Relaxed surfaces of MnBi (P63/mmc)

Miller indices refer to the conventional cell with roughly a = 4.3 Å, c = 6.0 Å. A slab's termination, or an adsorbate's site, needn't be the most stable one. Unless it was free, the lattice is the bulk crystal's, which may come from another functional.

A (11-22) slab (12 Bi and 12 Mn atoms, net moment 46.6 μB), relaxed in r2SCAN+rVV10:
24
Lattice="7.3627 0 0 0 7.4169 0 0 0 24.9103" pbc="T T F"
Bi 7.323 1.225 8.002
Bi 3.951 2.535 7.982
Mn 1.182 3.496 9.04
Mn 4.963 7.397 9.002
Mn 2.452 1.14 9.745
Bi 2.514 5.894 9.669
Bi 6.106 4.782 9.764
Mn 0.027 7.366 10.525
Mn 3.711 3.53 10.706
Bi 4.955 1.113 11.668
Bi 1.149 2.436 11.826
Mn 2.432 7.333 12.407
Mn 6.013 3.624 12.503
Bi 7.296 6.144 13.084
Bi 3.49 4.821 13.242
Mn 4.734 7.238 14.204
Mn 1.055 3.658 14.386
Bi 2.338 1.073 15.146
Bi 5.931 2.186 15.242
Mn 5.992 4.848 15.165
Mn 3.481 3.689 15.908
Mn 7.263 7.204 15.871
Bi 1.121 4.933 16.908
Bi 4.494 6.243 16.929

A (11-22) slab (12 Bi and 12 Mn atoms, net moment 48.1 μB), relaxed in r2SCAN+rVV10 with the first 8 atoms held:
24
Lattice="7.3627 0 0 0 7.4169 0 0 0 24.0394" pbc="T T F"
Mn 4.872 0 10.713
Mn 1.191 3.708 10.713
Bi 6.09 4.945 11.584
Bi 2.409 6.181 11.584
Mn 7.308 0 12.455
Mn 3.627 3.708 12.455
Bi 4.845 1.236 13.326
Bi 1.164 2.472 13.326
Mn 3.503 3.848 7.492
Mn 7.184 7.278 7.492
Bi 1.017 4.823 7.887
Bi 4.698 6.302 7.887
Mn 5.986 3.872 9.007
Mn 2.304 7.253 9.007
Bi 7.272 1.351 9.82
Bi 3.591 2.357 9.82
Mn 6.087 3.733 14.203
Mn 2.405 7.393 14.203
Bi 3.673 4.892 15.198
Bi 7.354 6.233 15.198
Mn 4.885 0.047 15.868
Mn 1.203 3.662 15.868
Bi 2.498 1.324 16.703
Bi 6.179 2.385 16.703

A (21-30) slab (16 Bi and 16 Mn atoms, net moment 62.1 μB), relaxed in r2SCAN+rVV10:
32
Lattice="5.9893 0 0 0 11.3295 0 0 0 25.6733" pbc="T T F"
Bi 1.595 8.453 7.602
Bi 4.585 6.54 7.975
Bi 1.592 1.898 8.791
Mn 0.058 4.266 8.897
Mn 3.126 4.266 8.898
Mn 1.591 10.544 9.285
Bi 4.586 10.551 9.32
Mn 0.04 8.094 9.965
Mn 3.144 8.094 9.968
Bi 1.592 5.835 10.637
Bi 4.587 3.186 11.048
Mn 0.136 0.816 11.25
Mn 3.049 0.814 11.252
Bi 1.592 9.671 12.018
Bi 4.587 7.366 12.396
Mn 0.095 4.856 12.837
Mn 3.089 4.855 12.837
Bi 1.593 2.345 13.278
Bi 4.586 0.04 13.655
Mn 0.054 8.897 14.421
Mn 3.13 8.895 14.423
Bi 1.592 6.525 14.626
Bi 4.586 3.876 15.037
Mn 0.149 1.617 15.706
Mn 3.035 1.617 15.708
Bi 1.591 10.49 16.354
Mn 4.585 10.496 16.388
Mn 0.131 5.445 16.775
Mn 3.053 5.445 16.776
Bi 4.587 7.813 16.882
Bi 1.591 3.171 17.698
Bi 4.59 1.258 18.071

A (11-20) slab (10 Bi and 10 Mn atoms, net moment 39.1 μB), relaxed in r2SCAN+rVV10:
20
Lattice="5.9893 0 0 0 7.4169 0 0 0 25.1654" pbc="T T F"
Bi 4.344 3.21 7.206
Bi 1.349 1.18 9.075
Mn 4.344 1.207 9.065
Bi 4.344 5.927 9.168
Mn 2.801 3.627 9.54
Mn 5.887 3.627 9.54
Mn 2.859 7.374 11.336
Mn 5.829 7.374 11.336
Bi 1.349 4.934 11.596
Bi 4.344 2.446 11.705
Bi 1.349 1.262 13.46
Bi 4.344 6.191 13.569
Mn 2.834 3.751 13.83
Mn 5.854 3.751 13.83
Mn 2.892 0.081 15.625
Mn 5.795 0.081 15.625
Bi 1.349 5.199 15.997
Mn 1.349 2.501 16.1
Bi 4.344 2.528 16.09
Bi 1.349 0.498 17.959
